Relaxed crystal structures

NiTeI (P42/mmc), relaxed in r2SCAN:
{"group": "P4_2/mmc", "cell": {"a": 7.663, "c": 5.499}, "sites": [["Ni", "4j", 0.2499, 0, 0], ["Te", "4l", 0.2119, 0, 0.5], ["I", "4k", 0.2329, 0.5, 0.5]]}

NiTeSe (P3m1), relaxed in r2SCAN:
{"group": "P3m1", "cell": {"a": 3.715, "c": 5.21}, "sites": [["Ni", "1a", 0, 0, 0], ["Te", "1b", "1/3", "2/3", 0.2609], ["Se", "1c", "2/3", "1/3", 0.7776]]}

NiTeSe (P213), relaxed in r2SCAN:
{"group": "P2_13", "cell": {"a": 6.156}, "sites": [["Ni", "4a", 0.9913, 0.9913, 0.9913], ["Te", "4a", 0.6312, 0.6312, 0.6312], ["Se", "4a", 0.3749, 0.3749, 0.3749]]}

NiTeSe (P-3m1), relaxed in r2SCAN:
{"group": "P-3m1", "cell": {"a": 3.706, "c": 10.443}, "sites": [["Ni", "1a", 0, 0, 0], ["Ni", "1b", 0, 0, 0.5], ["Te", "2d", "1/3", "2/3", 0.1307], ["Se", "2d", "1/3", "2/3", 0.6128]]}

NiTeSe (C2/m), relaxed in r2SCAN:
{"group": "I2/m", "cell": {"a": 6.411, "b": 3.721, "c": 10.501, "beta": 88.14}, "sites": [["Ni", "4i", -0.0143, 0, 0.2518], ["Te", "4i", 0.3266, 0, 0.3739], ["Se", "4i", 0.6723, 0, 0.1334]]}

NiTeSe (P21/c), relaxed in r2SCAN:
{"group": "P2_1/a", "cell": {"a": 6.421, "b": 7.409, "c": 5.315, "beta": 92.11}, "sites": [["Ni", "4e", 0.7413, 0.6211, 1.0029], ["Te", "4e", 0.0851, 0.6211, 0.2624], ["Se", "4e", 0.0969, 0.1332, 0.2124]]}

NiTeS (C2/m), relaxed in r2SCAN:
{"group": "I2/m", "cell": {"a": 6.228, "b": 3.617, "c": 10.375, "beta": 86.83}, "sites": [["Ni", "4i", -0.0253, 0, 0.253], ["Te", "4i", 0.3222, 0, 0.3772], ["S", "4i", 0.6754, 0, 0.1384]]}
